Relaxed structures: Pm-3m RbCaF3(110) on Fd-3m Si(110)

3 cells of RbCaF3(110) on 4 of Si(110), with [1-11] along [1-10]; the film is strained by −0.1% and −0.1% in the plane and +0.1% along its normal. The learned potential PET-MAD placed the film on the substrate, for up to three pairs of terminations. DFT then relaxed up to 6 Å on each side of the interface, with the rest of the substrate held and the rest of the film rigid, and the same atoms of each slab alone.

The interface (18 Ca, 54 F, 8 H, 18 Rb and 96 Si atoms), relaxed in r2SCAN+rVV10:
194
Lattice="7.6806 0 0 0 10.862 0 0 0 56" pbc="T T F"
H 0.008 2.223 7.084
H 3.848 2.223 7.084
H 1.932 4.58 7.083
H 5.772 4.58 7.083
H 0.008 7.654 7.084
H 3.848 7.654 7.084
H 1.932 10.011 7.083
H 5.772 10.011 7.083
Si 1.927 0.02 8.299
Si 5.768 0.02 8.299
Si 0.008 1.355 8.3
Si 3.849 1.355 8.3
Si 1.927 5.451 8.299
Si 5.768 5.451 8.299
Si 0.008 6.786 8.3
Si 3.849 6.786 8.3
Si 0.006 2.723 10.2
Si 3.846 2.723 10.2
Si 1.927 4.077 10.198
Si 5.767 4.077 10.198
Si 0.006 8.154 10.2
Si 3.846 8.154 10.2
Si 1.927 9.508 10.198
Si 5.767 9.508 10.198
Si 1.922 0.004 12.113
Si 5.763 0.004 12.113
Si 0.004 1.359 12.112
Si 3.844 1.359 12.112
Si 1.922 5.435 12.113
Si 5.763 5.435 12.113
Si 0.004 6.79 12.112
Si 3.844 6.79 12.112
Si 0 2.716 14.027
Si 3.84 2.716 14.027
Si 1.92 4.073 14.027
Si 5.76 4.073 14.027
Si 0 8.146 14.027
Si 3.84 8.146 14.027
Si 1.92 9.504 14.027
Si 5.76 9.504 14.027
Si 1.92 0 15.947
Si 5.76 0 15.947
Si 0 1.358 15.947
Si 3.84 1.358 15.947
Si 1.92 5.431 15.947
Si 5.76 5.431 15.947
Si 0 6.789 15.947
Si 3.84 6.789 15.947
Si 0 2.716 17.867
Si 3.84 2.716 17.867
Si 1.92 4.073 17.867
Si 5.76 4.073 17.867
Si 0 8.146 17.867
Si 3.84 8.146 17.867
Si 1.92 9.504 17.867
Si 5.76 9.504 17.867
Si 1.92 0 19.787
Si 5.76 0 19.787
Si 0 1.358 19.787
Si 3.84 1.358 19.787
Si 1.92 5.431 19.787
Si 5.76 5.431 19.787
Si 0 6.789 19.787
Si 3.84 6.789 19.787
Si 0 2.716 21.707
Si 3.84 2.716 21.707
Si 1.92 4.073 21.707
Si 5.76 4.073 21.707
Si 0 8.146 21.707
Si 3.84 8.146 21.707
Si 1.92 9.504 21.707
Si 5.76 9.504 21.707
Si 1.92 0 23.627
Si 5.76 0 23.627
Si 0 1.358 23.627
Si 3.84 1.358 23.627
Si 1.92 5.431 23.627
Si 5.76 5.431 23.627
Si 0 6.789 23.627
Si 3.84 6.789 23.627
Si 1.912 4.058 25.535
Si 3.837 8.174 25.523
Si 3.843 2.705 25.57
Si 7.677 2.7 25.56
Si 5.758 4.081 25.563
Si 0.004 8.143 25.566
Si 1.912 9.518 25.565
Si 5.774 9.518 25.557
Si 1.864 5.446 27.429
Si 3.826 6.719 27.401
Si 5.763 0.065 27.453
Si 0.059 1.358 27.522
Si 5.792 5.415 27.499
Si 7.645 6.852 27.533
Si 1.997 10.829 27.515
Si 3.834 1.421 27.551
Si 3.629 8.425 28.933
Si 5.743 9.369 29.226
Si 7.637 2.912 29.303
Si 2.072 4.011 29.268
Si 5.673 4.229 29.508
Si 3.926 2.594 29.592
Si 7.662 8.046 29.576
Si 1.788 9.639 29.604
F 2.108 5.084 30.631
F 5.504 10.265 30.66
F 7.652 1.972 30.765
Ca 1.036 6.545 32.141
Ca 3.628 10.256 32.133
Ca 6.069 2.942 32.226
Rb 4.909 6.575 32.304
F 2.508 8.255 32.473
Rb 7.477 10.273 32.511
Rb 2.19 2.956 32.593
F 7.476 4.715 32.588
F 4.894 1.125 32.774
F 4.941 9.232 33.644
F 2.247 0.221 33.685
F 4.786 3.965 33.672
F 7.464 7.525 33.703
F 7.423 2.069 33.806
F 2.309 5.654 33.751
Ca 3.598 4.782 35.341
Rb 2.337 8.357 35.293
Ca 6.164 8.383 35.313
Ca 1.044 1.139 35.354
F 2.344 2.939 35.438
Rb 7.442 4.781 35.364
F 4.894 6.577 35.377
F 7.442 10.195 35.417
Rb 4.9 1.141 35.459
F 2.324 0.241 36.897
F 7.445 2.051 36.897
F 4.884 3.862 36.897
F 2.324 5.672 36.897
F 7.445 7.482 36.897
F 4.884 9.293 36.897
F 4.884 1.146 38.468
Rb 2.324 2.956 38.468
Ca 6.164 2.956 38.468
F 7.445 4.767 38.468
Ca 1.044 6.577 38.468
Rb 4.884 6.577 38.468
F 2.324 8.387 38.468
Ca 3.604 10.198 38.468
Rb 7.445 10.198 38.468
F 2.324 0.241 40.039
F 7.445 2.051 40.039
F 4.884 3.862 40.039
F 2.324 5.672 40.039
F 7.445 7.482 40.039
F 4.884 9.293 40.039
Ca 1.044 1.146 41.61
Rb 4.884 1.146 41.61
F 2.324 2.956 41.61
Ca 3.604 4.767 41.61
Rb 7.445 4.767 41.61
F 4.884 6.577 41.61
Rb 2.324 8.387 41.61
Ca 6.164 8.387 41.61
F 7.445 10.198 41.61
F 2.324 0.241 43.181
F 7.445 2.051 43.181
F 4.884 3.862 43.181
F 2.324 5.672 43.181
F 7.445 7.482 43.181
F 4.884 9.293 43.181
F 4.911 1.129 44.748
Rb 2.3 2.981 44.68
F 7.471 4.75 44.748
Rb 4.86 6.602 44.68
F 2.351 8.37 44.748
Rb 7.42 10.223 44.68
Ca 6.155 2.964 44.773
Ca 1.035 6.585 44.773
Ca 3.595 10.206 44.773
F 2.102 0.396 46.064
F 4.662 4.017 46.064
F 7.222 7.637 46.064
F 7.324 2.139 46.509
F 2.203 5.759 46.509
F 4.763 9.38 46.509
Rb 4.854 1.176 47.793
Rb 7.415 4.797 47.793
Rb 2.294 8.417 47.793
Ca 1.123 1.096 47.877
Ca 3.683 4.716 47.877
Ca 6.243 8.337 47.877
F 2.1 3.12 47.999
F 4.661 6.74 47.999
F 7.221 10.361 47.999
F 2.663 0.01 48.904
F 5.223 3.631 48.904
F 0.102 7.251 48.904

The strained slab of Pm-3m RbCaF3(110) alone (18 Ca, 54 F and 18 Rb atoms), relaxed in r2SCAN+rVV10:
90
Lattice="7.6806 0 0 0 10.862 0 0 0 32" pbc="T T F"
F 0.108 1.822 7.169
F 2.663 5.446 7.161
F 5.227 9.065 7.164
F 4.684 1.3 8.078
F 7.25 4.915 8.094
F 2.133 8.536 8.093
Ca 6.247 2.908 8.178
Rb 2.301 2.991 8.234
Ca 1.127 6.53 8.177
Rb 4.855 6.611 8.234
Ca 3.689 10.153 8.176
Rb 7.419 10.229 8.242
F 2.212 0.332 9.547
F 4.769 3.952 9.544
F 7.331 7.576 9.543
F 7.217 2.203 9.995
F 2.108 5.835 9.991
F 4.674 9.463 9.992
Ca 1.039 1.158 11.273
F 2.347 2.949 11.295
Ca 3.6 4.78 11.273
F 4.914 6.566 11.295
Ca 6.16 8.4 11.274
F 7.48 10.182 11.303
Rb 4.861 1.174 11.373
Rb 7.426 4.791 11.369
Rb 2.298 8.42 11.365
F 2.33 0.245 12.862
F 7.451 2.055 12.862
F 4.89 3.865 12.862
F 2.33 5.676 12.862
F 7.451 7.486 12.862
F 4.89 9.296 12.862
F 4.89 1.15 14.433
Rb 2.33 2.96 14.433
Ca 6.17 2.96 14.433
F 7.451 4.77 14.433
Ca 1.05 6.581 14.433
Rb 4.89 6.581 14.433
F 2.33 8.391 14.433
Ca 3.61 10.201 14.433
Rb 7.451 10.201 14.433
F 2.33 0.245 16.004
F 7.451 2.055 16.004
F 4.89 3.865 16.004
F 2.33 5.676 16.004
F 7.451 7.486 16.004
F 4.89 9.296 16.004
Ca 1.05 1.15 17.575
Rb 4.89 1.15 17.575
F 2.33 2.96 17.575
Ca 3.61 4.77 17.575
Rb 7.451 4.77 17.575
F 4.89 6.581 17.575
Rb 2.33 8.391 17.575
Ca 6.17 8.391 17.575
F 7.451 10.201 17.575
F 2.33 0.245 19.146
F 7.451 2.055 19.146
F 4.89 3.865 19.146
F 2.33 5.676 19.146
F 7.451 7.486 19.146
F 4.89 9.296 19.146
Rb 2.306 2.985 20.645
Rb 4.866 6.606 20.645
Rb 7.426 10.226 20.645
F 4.917 1.133 20.713
Ca 6.161 2.968 20.738
F 7.477 4.753 20.713
Ca 1.04 6.589 20.738
F 2.357 8.374 20.713
Ca 3.601 10.209 20.738
F 2.108 0.4 22.03
F 4.668 4.021 22.03
F 7.228 7.641 22.03
F 7.33 2.142 22.474
F 2.209 5.763 22.474
F 4.769 9.384 22.474
Ca 1.129 1.099 23.842
Rb 4.86 1.18 23.759
Ca 3.689 4.72 23.842
Rb 7.421 4.8 23.759
Ca 6.249 8.341 23.842
Rb 2.3 8.421 23.759
F 2.106 3.123 23.965
F 4.667 6.744 23.965
F 7.227 10.365 23.965
F 2.669 0.014 24.869
F 5.229 3.634 24.869
F 0.108 7.255 24.869
